Relaxed crystal structures

Li3Ni2O2F3 (I4/mmm), relaxed in r2SCAN+U:
{"group": "I4/mmm", "cell": {"a": 2.907, "c": 20.441}, "sites": [["Li", "2a", 0, 0, 0], ["Li", "4e", 0, 0, 0.4021], ["Ni", "4e", 0, 0, 0.1998], ["O", "4e", 0, 0, 0.3019], ["F", "2b", 0, 0, 0.5], ["F", "4e", 0, 0, 0.0952]]}

Li6Ni5O5F6 (I4/mmm), relaxed in r2SCAN+U:
{"group": "I4/mmm", "cell": {"a": 2.929, "c": 44.712}, "sites": [["Ni", "2a", 0, 0, 0], ["O", "4e", 0, 0, 0.0471], ["Ni", "4e", 0, 0, 0.0937], ["F", "4e", 0, 0, 0.1414], ["Li", "4e", 0, 0, 0.1848], ["F", "4e", 0, 0, 0.2282], ["Li", "4e", 0, 0, 0.2718], ["F", "4e", 0, 0, 0.3155], ["Li", "4e", 0, 0, 0.36], ["O", "4e", 0, 0, 0.4056], ["Ni", "4e", 0, 0, 0.4528], ["O", "2b", 0, 0, 0.5]]}

Li3Ni2O2F3 (I4/mmm), relaxed in B3LYP:
{"group": "I4/mmm", "cell": {"a": 2.931, "c": 20.628}, "sites": [["Li", "2a", 0, 0, 0], ["Li", "4e", 0, 0, 0.4024], ["Ni", "4e", 0, 0, 0.1997], ["O", "4e", 0, 0, 0.3016], ["F", "2b", 0, 0, 0.5], ["F", "4e", 0, 0, 0.0948]]}

Li2Ag3Ni2F10 (I4/mmm), relaxed in r2SCAN+U:
{"group": "I4/mmm", "cell": {"a": 4.027, "c": 25.972}, "sites": [["Ag", "2a", 0, 0, 0], ["F", "4c", 0, 0.5, 0], ["F", "4e", 0, 0, 0.0929], ["Ag", "4e", 0, 0, 0.3999], ["Ni", "4e", 0, 0, 0.1668], ["F", "8g", 0, 0.5, 0.1697], ["F", "4e", 0, 0, 0.2436], ["Li", "4d", 0, 0.5, 0.25]]}

Li2Ag3Ni2F10 (I4/mmm), relaxed in r2SCAN+U:
{"group": "I4/mmm", "cell": {"a": 5.648, "c": 25.599}, "sites": [["Ni", "2a", 0, 0, 0], ["Ni", "2b", 0, 0, 0.5], ["Ni", "4e", 0, 0, 0.158], ["Ag", "4e", 0, 0, 0.3378], ["Ag", "8g", 0, 0.5, 0.0763], ["Li", "8f", 0.25, 0.25, 0.25], ["F", "8h", 0.2475, 0.2475, 0], ["F", "4e", 0, 0, 0.0796], ["F", "4e", 0, 0, 0.2385], ["F", "4e", 0, 0, 0.4259], ["F", "16m", 0.2406, 0.2406, 0.1601], ["F", "4d", 0, 0.5, 0.25]]}

Li2NiPdF6 (I4/mmm), relaxed in r2SCAN+U:
{"group": "I4/mmm", "cell": {"a": 5.863, "c": 8.118}, "sites": [["Ni", "2a", 0, 0, 0], ["Pd", "2b", 0, 0, 0.5], ["Li", "4c", 0, 0.5, 0], ["F", "8h", 0.2399, 0.2399, 0], ["F", "4e", 0, 0, 0.2394]]}

Li3NiO2F2 (I4/mmm), relaxed in r2SCAN+U:
{"group": "I4/mmm", "cell": {"a": 3.907, "c": 8.56}, "sites": [["Ni", "2a", 0, 0, 0], ["Li", "2b", 0, 0, 0.5], ["Li", "4d", 0, 0.5, 0.25], ["O", "4c", 0, 0.5, 0], ["F", "4e", 0, 0, 0.2391]]}

Li4Ni3O3F4 (I4/mmm), relaxed in r2SCAN+U:
{"group": "I4/mmm", "cell": {"a": 2.914, "c": 28.538}, "sites": [["Ni", "2a", 0, 0, 0], ["O", "4e", 0, 0, 0.074], ["Li", "4e", 0, 0, 0.1456], ["F", "4e", 0, 0, 0.2155], ["Li", "4e", 0, 0, 0.2839], ["F", "4e", 0, 0, 0.3522], ["Ni", "4e", 0, 0, 0.427], ["O", "2b", 0, 0, 0.5]]}
